Relaxed structures: amorphous Ta39Ba38Zr15Si8 oxide

A learned potential made each cell by melting and quenching, and DFT then relaxed it at 0 K.

A cell of the glass, with its volume free (Ba14O65Si3Ta14Zr5), relaxed in r2SCAN+rVV10:
101
Lattice="11.8111 0 0 0 11.8111 0 0 0 11.8111" pbc="T T T"
Ta 11.096 7.875 0.2
Ba 11.579 4.047 0.342
O 3.803 10.352 0.338
O 2.383 1.062 0.366
Ta 5.341 8.933 0.623
O 1.115 8.105 0.677
O 10.323 9.417 0.776
Ba 6.458 0.255 0.936
Ba 4.068 5.665 1.028
Zr 8.063 6.286 1.081
O 10.343 6.442 1.108
O 6.253 7.285 1.06
Ba 0.083 11.65 1.222
O 4.98 2.731 1.312
O 2.209 3.791 1.447
Ta 3.187 2.274 1.552
O 6.659 4.774 1.65
O 7.943 2.293 1.824
O 9.214 11.792 1.755
O 3.815 8.161 2.123
O 6.116 9.797 2.154
O 10.58 2.363 2.291
Si 9.219 1.43 2.422
O 1.644 6.269 2.807
Ta 6.864 3.492 3.004
O 8.311 6.907 3.01
Ta 2.262 7.93 3.121
Ba 8.962 9.565 3.088
O 3.01 1.481 3.204
O 1.049 9.419 3.538
O 6.117 1.751 3.722
O 8.411 4.102 3.875
Ba 5.795 7.97 3.996
O 9.162 1.331 4.059
O 0.949 0.092 4.239
Zr 10.533 3.034 4.333
O 5.604 4.163 4.347
O 0.728 2.781 4.462
O 10.868 4.974 4.473
Zr 9.147 6.088 4.683
O 3.063 7.587 4.748
O 10.31 7.782 4.845
Si 0.945 10.397 4.862
Ta 2.051 1.543 5.033
Ta 4.963 2.338 5.139
O 3.207 3.198 5.206
O 7.499 9.73 5.229
Ba 1.551 5.235 5.339
O 11.236 10.13 5.497
O 3.895 0.79 5.594
O 7.746 7.052 5.734
Si 10.694 8.664 6.135
O 1.97 10.231 6.064
O 10.24 2.572 6.288
Ba 8.882 0.117 6.35
O 8.993 4.933 6.587
O 5.921 2.411 6.697
O 1.364 1.393 6.804
O 5.653 8.092 6.778
Ba 6.32 5.253 6.936
Ta 7.411 8.774 6.89
O 9.489 9.208 7.049
O 11.807 7.909 7.051
Ba 3.252 8.419 7.317
O 0.078 4.798 7.569
Ta 10.157 3.937 7.661
O 7.126 10.4 7.87
Ba 5.07 0.094 7.997
O 2.775 3.489 8.021
O 2.327 6.122 8.075
Ba 0.542 10.586 8.405
O 8.006 7.659 8.549
Ta 1.401 2.281 8.578
O 11.32 2.429 8.719
Zr 0.229 6.678 8.753
O 10.049 11.766 8.839
O 8.91 3.032 8.903
O 10.117 5.56 9.081
O 2.135 0.756 9.316
O 6.988 5.274 9.305
O 1.484 8.311 9.294
Ta 2.586 4.829 9.481
O 3.459 10.265 9.453
Ta 8.465 6.257 9.8
Ta 9.697 1.486 9.856
O 10.852 7.842 10.14
Ba 8.586 9.865 10.056
O 1.58 3.308 10.227
O 4.173 4.822 10.373
O 1.169 5.827 10.421
O 4.737 0.847 10.527
O 8.06 0.975 10.597
Ba 6.578 3.295 10.821
Ta 3.2 11.629 10.809
Zr 2.374 8.814 10.964
O 1.361 10.615 11.041
O 6.366 9.843 11.232
O 10.815 1.61 11.311
O 8.385 7.519 11.275
O 4.071 7.827 11.279
O 8.554 4.962 11.405

A cell of the glass, with its volume free (Ba13O64Si3Ta14Zr5), relaxed in r2SCAN+rVV10:
99
Lattice="11.5535 0 0 0 11.5535 0 0 0 11.5535" pbc="T T T"
O 0.536 0.188 0.238
Ta 8.247 3.97 0.154
O 9.764 4.977 0.648
O 2.631 6.993 0.598
O 6.747 2.626 0.694
Ba 4.698 5.222 0.747
O 7.178 5.333 0.696
O 5.604 8.16 0.867
O 9.804 8.769 0.866
Si 8.56 9.77 0.931
Ba 0.81 4.844 1.043
Ba 0.895 9.152 1.006
O 9.212 2.446 1.24
O 9.031 11.322 1.216
Ba 3.495 1.116 1.65
O 5.925 11.355 1.683
Zr 7.526 1.134 1.855
Ta 5.662 9.452 2.221
O 3.706 9.782 2.191
O 7.7 9.389 2.312
O 3.164 3.866 2.42
Ba 8.527 6.747 2.405
O 11.487 7.174 2.689
O 0.935 2.236 2.935
O 1.813 10.965 3.228
O 7.66 4.442 3.399
O 7.653 1.184 3.736
O 0.63 4.752 3.738
Si 3.114 10.11 3.699
Ba 9.981 2.97 3.822
O 5.591 8.606 3.843
Ta 2.205 3.442 3.93
O 10.747 0.365 3.95
Ta 0.926 0.771 4.362
O 2.997 1.787 4.402
Ta 11.543 6.457 4.362
O 4.283 10.873 4.542
O 2.818 8.852 4.656
Ba 8.818 10.571 4.809
O 9.915 5.579 4.94
Ta 7.378 4.733 5.19
O 10.415 8.029 5.22
O 2.794 4.583 5.314
O 7.539 6.687 5.252
O 0.59 2.332 5.592
O 1.358 6.759 5.64
O 5.73 4.208 5.72
O 8.401 3.199 5.826
Zr 4.58 9.078 5.781
Ba 5.258 1.522 5.96
O 1.225 11.421 6.013
O 6.387 10.034 6.173
Ta 9.22 6.978 6.343
O 4.333 7.077 6.367
Ta 2.873 5.967 6.641
O 10.311 0.008 7.026
O 8.445 8.624 7.056
O 8.238 5.246 7.216
Ba 0.647 9.002 7.261
Zr 0.397 1.243 7.371
O 3.627 9.855 7.44
Si 7.108 9.479 7.529
O 10.43 6.678 7.709
O 10.327 2.744 7.755
Ta 8.578 3.333 7.794
O 3.55 4.55 7.776
O 7.263 2.096 7.945
O 2.032 6.691 8.185
Ba 5.904 5.754 8.32
O 6.14 8.493 8.334
O 7.586 10.75 8.378
O 4.217 1.704 8.456
O 1.562 2.538 8.692
O 1.768 11.539 8.66
Zr 9.544 11.201 8.839
Ba 0.078 4.617 9.08
Ta 3.542 3.263 9.263
O 10.471 9.602 9.268
Ta 3.232 10.355 9.266
O 11.174 0.865 9.464
O 8.486 3.973 9.77
O 2.213 8.916 9.834
Ba 6.215 1.008 10.035
O 5.143 3.839 10.001
O 4.989 10.137 10.005
O 4.441 7.279 10.116
O 2.579 4.981 10.235
O 7.135 7.034 10.184
Ba 9.608 7.447 10.164
Ta 1.449 1.183 10.331
Ta 2.395 6.895 10.306
O 8.785 0.88 10.355
Ta 5.974 8.415 10.439
O 0.515 6.798 10.584
O 2.925 11.487 10.859
O 2.856 2.433 10.956
O 0.159 2.681 11.128
O 7.542 9.591 11.203
Zr 10.339 1.237 11.539

A cell of the glass, with its volume free (Ba14O67Si3Ta14Zr6), relaxed in r2SCAN+rVV10:
104
Lattice="11.9915 0 0 0 11.9915 0 0 0 11.9915" pbc="T T T"
O 5.535 6.073 0.142
O 6.842 3.477 0.306
O 2.762 5.245 0.335
Si 10.526 10.447 0.427
Ta 7.192 5.358 0.489
Zr 0.654 5.948 0.512
O 0.084 10.259 0.476
O 9.999 0.001 0.587
O 11.375 4.375 0.656
O 3.263 11.953 0.673
O 8.15 7.157 0.778
Zr 5.923 1.781 0.945
O 4.34 8.297 0.944
O 4.151 2.828 0.954
O 6.67 9.354 1.15
O 1.501 2.181 1.29
O 9.5 9.526 1.361
O 7.763 1.024 1.606
O 11.957 7.275 1.656
Si 9.369 0.908 1.838
O 10.078 2.361 1.757
Si 5.523 8.576 2.018
Ba 1.914 9.412 2.025
Ta 2.779 1.028 2.144
Zr 3.181 4.15 2.135
O 7.478 5.091 2.367
Ta 11.593 3.566 2.498
O 1.227 4.706 2.532
O 4.895 0.987 2.664
Ba 9.776 7.127 2.936
O 4.578 5.174 2.96
O 6.115 7.437 3.012
O 9.649 0.187 3.23
O 5.03 9.612 3.208
O 1.871 11.83 3.179
O 3.111 2.599 3.504
O 10.575 4.674 3.549
Ba 7.352 11.078 3.516
O 11.969 2.284 3.797
Ta 6.379 5.578 3.968
O 3.295 7.863 4.27
Zr 4.99 2.115 4.468
Ba 8.657 2.975 4.469
O 0.797 9.302 4.537
O 6.132 3.817 4.608
O 6.752 1.226 4.675
O 8.024 5.768 4.802
Ba 11.571 11.614 4.755
Ta 5.182 8.486 4.887
O 0.68 6.375 5.094
Ta 1.694 7.883 5.266
O 9.831 8.461 5.342
O 5.42 6.66 5.412
O 6.97 9.019 5.354
Ba 1.187 3.835 5.49
O 4.408 0.83 5.938
O 8.739 11.009 5.887
O 3.794 3.35 6.092
Ba 10.287 6.017 6.233
O 4.503 9.535 6.269
O 10.592 3.272 6.386
Ta 8.659 9.244 6.514
Ba 6.724 0.223 7.013
O 2.274 8.038 7.05
O 11.188 0.682 7.282
Ta 3.604 1.901 7.305
O 8.222 2.278 7.276
O 1.733 2.152 7.538
O 8.289 7.471 7.525
Ba 4.439 5.573 7.612
Ta 10.023 2.133 7.695
Zr 3.045 9.903 7.717
O 1.089 10.398 7.669
O 0.506 5.219 7.827
O 3.18 0.044 8.118
O 9.886 9.629 8.143
Zr 0.99 0.308 8.227
O 7.338 10.088 8.188
O 6.768 5.355 8.603
O 4.676 2.585 8.656
O 9.851 5.583 8.759
O 8.968 0.356 9.112
Ta 8.202 6.411 9.105
O 10.465 3.095 9.265
Ta 11.705 4.83 9.398
Ta 8.721 10.53 9.362
O 3.27 9.457 9.526
Ba 7.154 2.945 9.73
O 3.901 6.578 9.904
Ba 0.537 8.912 10.024
O 0.867 0.359 10.095
O 0.945 3.734 10.245
O 8.146 7.983 10.264
O 11.898 6.336 10.561
Ba 2.966 2.115 10.802
O 8.178 5.286 10.865
O 7.48 10.387 10.941
O 9.948 9.828 10.969
Ba 4.857 10.605 11.127
O 5.673 1.087 11.176
Ba 11.42 1.948 11.45
Ta 3.683 6.781 11.667
O 2.029 7.683 11.814
Ta 8.21 8.887 11.981

A cell of the glass, with its volume free (Ba14O65Si3Ta14Zr5), relaxed in r2SCAN+rVV10:
101
Lattice="11.7814 0 0 0 11.7814 0 0 0 11.7814" pbc="T T T"
O 0.104 1.944 0.362
Ta 5.949 0.897 0.45
O 7.495 11.523 0.612
O 7.715 6.729 0.832
O 1.894 6.293 1.045
Ba 9.32 2.208 1.243
O 11.507 8.183 1.163
O 2.534 9.048 1.217
Ta 1.348 2.999 1.274
Ba 4.387 5.415 1.577
Ba 10.485 5.716 1.566
Ba 0.914 11.205 1.597
O 2.288 1.561 1.917
O 5.332 1.299 2.093
Ba 8.187 9.081 2.072
O 10.151 11.214 2.199
Ta 1.773 7.758 2.325
O 11.682 3.575 2.484
O 8.22 4.278 2.712
O 2.443 4.093 2.863
O 3.248 7.228 3.269
O 1.099 9.271 3.428
O 6.009 6.316 3.452
O 8.585 1.386 3.598
O 0.455 6.544 3.555
O 9.103 7.078 3.601
Ta 7.722 5.71 3.7
Ta 9.581 11.657 3.896
Ba 3.756 2.024 4.097
Zr 0.882 4.329 4.162
O 8.52 10.249 4.49
O 10.671 4.8 4.739
O 1.265 2.514 4.946
Zr 10.661 6.754 4.902
Si 1.014 9.454 5.01
O 10.934 0.379 5.073
O 1.631 10.977 5.27
O 7.834 5.254 5.49
O 11.376 8.758 5.45
Ba 4.507 7.365 5.609
Ba 9.088 2.771 5.724
O 5.849 2.318 5.91
O 2.08 8.709 6.035
O 3.93 4.174 6.142
O 1.291 5.311 6.096
Zr 0.7 1.203 6.41
O 9.878 6.765 6.805
O 4.367 9.886 6.905
O 7.153 7.94 6.967
Ba 9.496 9.778 6.976
O 2.95 0.513 7.098
Ta 2.618 10.45 7.055
O 11.025 2.084 7.226
Ta 5.59 3.599 7.217
Ba 5.972 0.083 7.343
O 8.493 0.53 7.366
Ta 2.449 4.517 7.362
O 0.347 11.004 7.393
O 5.86 5.653 7.474
Zr 8.112 5.957 7.481
O 7.499 3.836 7.601
O 1.791 2.817 7.681
O 3.273 6.444 7.835
Ba 0.669 7.387 7.918
Si 6.788 8.294 8.498
O 5.798 2.378 8.698
O 4.097 4.173 8.685
Si 8.859 0.728 8.912
O 7.236 9.803 8.863
O 2.103 9.951 8.855
O 5.291 7.908 9.004
O 1.495 5.045 9.124
Ta 4.671 6.028 9.118
O 8.848 5.056 9.156
O 11.003 9.056 9.175
O 7.821 7.319 9.296
Ta 0.232 10.928 9.325
O 10.127 11.592 9.368
O 9.031 2.231 9.499
Ba 11.435 3.06 9.538
O 1.022 0.756 9.685
O 7.554 0.257 9.827
Ba 3.298 1.917 9.839
Zr 7.443 3.453 9.768
O 6.298 5.313 10.179
O 0.842 7.312 10.55
O 3.627 6.274 10.702
Ta 7.728 10.316 10.777
Ta 8.161 6.113 10.921
Ba 3.731 9.295 10.859
Ta 1.651 5.586 11.017
O 9.927 6.894 10.997
Ta 11.115 8.462 11.11
O 0.425 10.139 11.117
O 4.634 0.09 11.199
O 6.495 2.496 11.436
O 9.3 9.497 11.369
O 8.506 4.324 11.474
O 6.42 9.276 11.46
O 0.143 4.66 11.571
O 2.572 3.821 11.694

A cell of the glass, with its volume free (Ba13O64Si2Ta14Zr6), relaxed in r2SCAN+rVV10:
99
Lattice="11.7808 0 0 0 11.7808 0 0 0 11.7808" pbc="T T T"
Ba 2.845 0.743 0.191
O 6.115 7.708 0.17
O 10.69 9.68 0.389
O 4.444 3.181 0.466
O 9.108 0.772 0.589
Ba 11.484 5.333 0.797
Ta 10.632 1.692 0.857
O 1.179 7.659 0.856
O 3.479 6.173 1.025
O 8.51 4.576 1.149
Ba 6.712 2.28 1.351
O 6.467 11.56 1.793
O 10.328 3.081 2.386
O 3.458 8.87 2.391
O 11.243 0.695 2.501
Ta 2.335 6.983 2.52
O 2.058 1.596 2.622
O 8.019 9.548 2.656
O 1.346 5.457 2.823
Ba 6.034 7.767 2.756
O 10.144 6.069 2.86
Ta 8.904 4.725 3.018
Ba 10.597 9.74 3.01
Si 0.869 0.871 3.384
Ta 7.288 11.108 3.39
O 1.235 8.245 3.547
O 7.992 2.914 3.592
O 1.137 11.037 3.696
O 8.933 0.196 3.832
O 7.468 5.682 3.833
Ta 2.622 9.791 3.822
O 3.547 6.548 3.89
O 3.806 11.22 3.926
O 6.15 1.08 4.128
Zr 10.017 1.98 4.146
Ba 2.896 3.598 4.417
O 0.227 1.69 4.648
O 5.582 3.822 4.849
O 6.254 10.338 4.788
O 9.929 4.07 4.873
Ba 11.62 6.254 5.013
O 10.051 8.439 5.064
Ta 6.885 2.513 5.241
O 5.542 7.444 5.262
Zr 4.962 11.753 5.51
O 2.955 9.128 5.553
Zr 6.416 5.704 5.726
O 3.42 1.44 5.868
O 8.76 1.985 5.874
Zr 3.696 7.18 5.959
O 2.236 5.65 6.15
O 7.517 4.043 6.524
O 6.15 1.405 6.673
Ta 10.209 8.963 6.807
Ta 9.511 3.788 6.944
O 4.754 5.516 6.903
O 7.458 6.816 7.067
O 11.054 10.591 7.094
O 10.495 5.356 7.238
O 0.005 7.879 7.183
O 8.384 9.699 7.203
O 10.732 2.506 7.411
O 4.23 11.334 7.459
Ta 3.316 1.444 7.782
Ba 9.088 0.382 7.857
Ba 1.665 9.838 7.926
O 2.988 3.306 8.022
O 3.131 7.458 7.973
Zr 2.767 5.428 8.108
Ta 7.492 8.26 8.24
O 9.5 7.829 8.291
O 6.051 9.614 8.295
O 1.793 0.742 8.486
O 8.83 3.813 8.821
Zr 11.095 6.582 8.802
Ba 5.984 3.749 8.851
O 1.005 5.416 9
Ta 5.526 11.291 9.107
O 4.637 1.359 9.222
O 5.987 7.204 9.287
Ba 0.411 2.827 9.463
O 7.228 11.772 9.597
O 0.245 8.165 9.869
O 3.88 5.198 10.006
O 8.015 8.207 10.186
O 10.13 5.686 10.334
Ba 3.892 8.177 10.624
O 4.754 10.656 10.634
O 7.336 5.588 10.741
Si 6.863 7.126 10.666
O 7.459 2.91 10.829
Ta 8.735 4.236 10.784
O 1.833 10.183 11.146
O 10.302 3.197 11.41
Ta 0.477 8.998 11.503
O 0.259 1.129 11.582
O 1.749 3.885 11.619
Ta 3.416 4.601 11.72
Ba 7.935 10.297 11.773

A cell of the glass, with its volume free (Ba14O65Si3Ta14Zr5), relaxed in r2SCAN+rVV10:
101
Lattice="11.938 0 0 0 11.938 0 0 0 11.938" pbc="T T T"
Si 7.688 1.698 0.021
O 0.586 0.771 0.075
O 3.41 5.896 0.172
O 9.832 6.168 0.191
Ta 11.687 6.654 0.21
O 6.086 1.456 0.341
Ba 6.182 5.114 0.309
O 10.594 2.969 0.453
O 7.99 3.23 0.49
Si 5.204 0.073 0.555
Ta 2.537 4.303 0.841
O 1.402 7.764 0.8
O 10.913 8.469 0.943
O 6.348 10.892 0.904
O 8.683 0.813 1.022
O 7.191 7.218 1.35
O 4.175 3.658 1.552
O 4.494 8.706 1.581
O 1.027 3.226 1.692
Zr 9.132 7.434 1.716
O 8.547 9.366 1.657
O 4.174 0.279 1.751
Zr 3.249 7.271 1.831
Zr 6.424 9.134 1.905
O 0.69 10.351 2.037
Ta 9.619 2.329 2.12
O 11.603 6.477 2.288
Ta 0.396 8.606 2.423
Ba 1.756 0.703 2.553
O 2.219 5.26 2.608
O 10.884 1.166 2.727
O 4.706 6.115 2.725
O 10.282 3.964 3.03
Zr 0.145 4.736 3.307
O 2 8.04 3.316
O 8.276 2.104 3.396
Ta 4.342 4.374 3.435
Ba 9.409 11.121 3.353
O 9.024 6.805 3.624
O 6.607 9.897 3.688
Ba 5.782 1.036 3.759
O 6.008 3.784 3.821
O 3.409 2.659 3.907
O 11.077 8.755 3.91
O 1.021 3.657 4.762
Ba 8.283 4.232 4.921
O 11.487 5.972 5.106
Ta 9.876 7.682 5.11
O 3.876 5.035 5.237
O 1.718 0.768 5.27
O 7.792 11.846 5.305
O 8.613 9.028 5.358
Ta 2.285 2.475 5.54
Ba 2.122 6.927 5.726
Ta 6.974 10.2 5.674
O 5.171 11.11 5.829
O 5.699 8.582 6.135
O 9.213 6.271 6.254
O 2.742 9.343 6.33
O 4.094 2.601 6.462
O 10.941 8.266 6.729
Ba 0.543 10.783 6.763
Ta 4.517 4.408 6.974
Ta 4.409 9.724 6.965
O 6.306 5.194 7.056
Ta 10.984 5.589 7.062
O 10.73 0.746 7.335
O 1.708 2.806 7.336
O 10.912 3.802 7.378
O 7.252 10.264 7.541
Ba 8.252 0.799 7.822
O 3.332 5.435 7.841
O 0.594 6.353 7.785
O 8.021 3.394 7.965
Zr 0.075 1.937 8.176
Ba 7.358 7.717 8.293
Si 6.799 4.302 8.434
O 4.313 11.008 8.485
O 5.362 3.506 8.619
O 10.069 6.364 8.619
O 4.601 8.506 8.568
Ta 11.143 8.106 8.707
O 1.214 0.454 8.841
O 0.761 9.152 8.764
Ba 3.566 1.517 9.201
O 9.824 9.2 9.345
O 7.075 5.291 9.677
Ba 2.497 6.909 9.725
O 11.697 2.802 9.978
Ta 4.735 9.842 10.047
Ba 9.473 4.166 10.238
O 11.845 7.336 10.411
O 8.052 1.251 10.452
O 6.416 9.24 10.545
O 3.303 9.081 10.9
O 4.55 11.611 11.036
Ba 1.065 10.364 11.07
Ba 8.582 10.574 11.225
O 2.339 3.015 11.363
Ta 0.371 2.544 11.762
O 0.751 5.079 11.86
